Relaxed structures: Zr2N2Te

In Zr2N2Te, one Te atom in 6 was replaced by Cl, As or Bi. All runs used one cell of 30 atoms, in which the atoms and the lattice relaxed.

Zr2N2Te (P63/mmc), relaxed in r2SCAN+rVV10:
{"group": "P6_3/mmc", "cell": {"a": 3.695, "c": 14.041}, "sites": [["N", "4f", "1/3", "2/3", 0.5628], ["Te", "2b", 0, 0, 0.25], ["Zr", "4f", "1/3", "2/3", 0.091]]}

Cl substituting for Te in Zr2N2Te (P63/mmc), 1 in 6, relaxed in r2SCAN:
{"group": "P-62m", "cell": {"a": 6.412, "c": 13.992}, "sites": [["Cl", "1a", 0, 0, 0], ["N", "6i", 0, 0.3363, 0.3119], ["N", "6i", 0, 0.673, 0.1849], ["Te", "1b", 0, 0, 0.5], ["Te", "2c", "1/3", "2/3", 0], ["Te", "2d", "1/3", "2/3", 0.5], ["Zr", "6i", 0, 0.3368, 0.16], ["Zr", "6i", 0, 0.6674, 0.3405]]}

Cl substituting for Te in Zr2N2Te (P63/mmc), 1 in 6, relaxed in PBEsol:
{"group": "P-62m", "cell": {"a": 6.355, "c": 13.866}, "sites": [["Cl", "1a", 0, 0, 0], ["N", "6i", 0, 0.3356, 0.3123], ["N", "6i", 0, 0.6721, 0.1839], ["Te", "1b", 0, 0, 0.5], ["Te", "2c", "1/3", "2/3", 0], ["Te", "2d", "1/3", "2/3", 0.5], ["Zr", "6i", 0, 0.3368, 0.1592], ["Zr", "6i", 0, 0.6673, 0.3401]]}

Cl substituting for Te in Zr2N2Te (P63/mmc), 1 in 6, relaxed in r2SCAN+rVV10:
{"group": "P-62m", "cell": {"a": 6.395, "c": 13.944}, "sites": [["Cl", "1a", 0, 0, 0], ["N", "6i", 0, 0.3361, 0.3121], ["N", "6i", 0, 0.6729, 0.1846], ["Te", "1b", 0, 0, 0.5], ["Te", "2c", "1/3", "2/3", 0], ["Te", "2d", "1/3", "2/3", 0.5], ["Zr", "6i", 0, 0.3367, 0.1595], ["Zr", "6i", 0, 0.6674, 0.3407]]}

As substituting for Te in Zr2N2Te (P63/mmc), 1 in 6, relaxed in r2SCAN:
{"group": "P-62m", "cell": {"a": 6.378, "c": 14.057}, "sites": [["As", "1a", 0, 0, 0], ["N", "6i", 0, 0.3302, 0.3098], ["N", "6i", 0, 0.6628, 0.1844], ["Te", "1b", 0, 0, 0.5], ["Te", "2c", "1/3", "2/3", 0], ["Te", "2d", "1/3", "2/3", 0.5], ["Zr", "6i", 0, 0.3261, 0.1535], ["Zr", "6i", 0, 0.6657, 0.3372]]}

As substituting for Te in Zr2N2Te (P63/mmc), 1 in 6, relaxed in PBEsol:
{"group": "P-62m", "cell": {"a": 6.321, "c": 13.942}, "sites": [["As", "1a", 0, 0, 0], ["N", "6i", 0, 0.3299, 0.3105], ["N", "6i", 0, 0.662, 0.1839], ["Te", "1b", 0, 0, 0.5], ["Te", "2c", "1/3", "2/3", 0], ["Te", "2d", "1/3", "2/3", 0.5], ["Zr", "6i", 0, 0.326, 0.1537], ["Zr", "6i", 0, 0.6654, 0.3376]]}

As substituting for Te in Zr2N2Te (P63/mmc), 1 in 6, relaxed in r2SCAN+rVV10:
{"group": "P-62m", "cell": {"a": 6.361, "c": 14.014}, "sites": [["As", "1a", 0, 0, 0], ["N", "6i", 0, 0.3301, 0.3101], ["N", "6i", 0, 0.6626, 0.1843], ["Te", "1b", 0, 0, 0.5], ["Te", "2c", "1/3", "2/3", 0], ["Te", "2d", "1/3", "2/3", 0.5], ["Zr", "6i", 0, 0.3261, 0.1534], ["Zr", "6i", 0, 0.6656, 0.3376]]}

Bi substituting for Te in Zr2N2Te (P63/mmc), 1 in 6, relaxed in r2SCAN:
{"group": "P-62m", "cell": {"a": 6.393, "c": 14.289}, "sites": [["Bi", "1a", 0, 0, 0], ["N", "6i", 0, 0.3316, 0.3148], ["N", "6i", 0, 0.6641, 0.1907], ["Te", "1b", 0, 0, 0.5], ["Te", "2c", "1/3", "2/3", 0], ["Te", "2d", "1/3", "2/3", 0.5], ["Zr", "6i", 0, 0.3316, 0.1634], ["Zr", "6i", 0, 0.6664, 0.3426]]}

Bi substituting for Te in Zr2N2Te (P63/mmc), 1 in 6, relaxed in PBEsol:
{"group": "P-62m", "cell": {"a": 6.333, "c": 14.194}, "sites": [["Bi", "1a", 0, 0, 0], ["N", "6i", 0, 0.332, 0.3157], ["N", "6i", 0, 0.6644, 0.1904], ["Te", "1b", 0, 0, 0.5], ["Te", "2c", "1/3", "2/3", 0], ["Te", "2d", "1/3", "2/3", 0.5], ["Zr", "6i", 0, 0.3318, 0.1641], ["Zr", "6i", 0, 0.6663, 0.3429]]}

Bi substituting for Te in Zr2N2Te (P63/mmc), 1 in 6, relaxed in r2SCAN+rVV10:
{"group": "P-62m", "cell": {"a": 6.375, "c": 14.234}, "sites": [["Bi", "1a", 0, 0, 0], ["N", "6i", 0, 0.3316, 0.3148], ["N", "6i", 0, 0.6641, 0.1904], ["Te", "1b", 0, 0, 0.5], ["Te", "2c", "1/3", "2/3", 0], ["Te", "2d", "1/3", "2/3", 0.5], ["Zr", "6i", 0, 0.3315, 0.1628], ["Zr", "6i", 0, 0.6663, 0.3428]]}
